Relaxed structures: MoSeS on Mo0.75W0.25Se2

In the stack, the two sheets are strained by up to about 3% to share a cell.

The stack (Mo22S13Se37W3), relaxed in r2SCAN+rVV10:
75
Lattice="11.5706 0 0 -5.7853 10.0204 0 0 0 23.9955" pbc="T T F"
Se 7.715 0.002 7.013
Se 4.821 1.67 7.009
Se 10.604 1.67 7.013
Se 1.929 3.342 7.013
Se 7.715 3.338 7.013
Se -0.964 5.01 7.009
Se 4.819 5.01 7.013
Se -3.856 6.682 7.013
Se 1.929 6.678 7.013
Se -0.966 8.35 7.013
Se 4.821 8.35 7.009
Se -3.856 10.019 7.012
Mo 5.782 0.006 8.662
Mo 2.899 1.672 8.661
W 8.677 1.67 8.661
Mo -0.004 3.346 8.662
Mo 5.783 3.335 8.661
Mo -2.886 5.01 8.662
W 2.893 5.01 8.663
Mo -0.003 6.675 8.663
Mo 5.783 6.684 8.661
Mo 2.898 8.35 8.662
W -2.892 8.351 8.661
Mo 5.781 10.015 8.66
Se 1.928 0.001 10.306
Se 7.713 0.001 10.314
Se 4.821 1.673 10.316
Se 10.6 1.669 10.31
Se 1.927 3.343 10.313
Se 7.715 3.338 10.315
Se -0.964 5.011 10.317
Se 4.821 5.008 10.313
Se -3.852 6.682 10.309
Se 1.93 6.677 10.315
Se 4.821 8.346 10.309
Se -0.964 8.354 10.312
S 5.206 0.423 13.767
S 8.322 1.2 13.767
S -0.132 1.971 13.772
S 2.982 2.739 13.768
S 6.094 3.51 13.765
S -2.36 4.281 13.767
S 0.757 5.052 13.766
S 3.867 5.825 13.768
S 6.981 6.593 13.774
S -1.472 7.36 13.77
S 1.644 8.135 13.767
S 4.759 8.909 13.775
S -3.694 9.673 13.777
Mo 0.31 0.171 15.304
Mo 3.426 0.94 15.302
Mo 6.54 1.712 15.3
Mo 9.656 2.483 15.301
Mo 1.201 3.254 15.302
Mo 4.316 4.024 15.301
Mo 7.43 4.794 15.301
Mo -1.025 5.565 15.302
Mo 2.089 6.337 15.302
Mo 5.204 7.108 15.303
Mo -3.25 7.877 15.304
Mo -0.135 8.648 15.301
Mo 2.979 9.421 15.302
Se 5.205 0.427 17.006
Se 8.321 1.198 17.006
Se -0.135 1.969 17.007
Se 2.98 2.739 17.006
Se 6.095 3.51 17.007
Se -2.36 4.281 17.006
Se 0.755 5.052 17.007
Se 3.871 5.823 17.006
Se 6.986 6.593 17.007
Se -1.471 7.364 17.007
Se 1.645 8.135 17.007
Se 4.76 8.906 17.007
Se -3.695 9.677 17.008
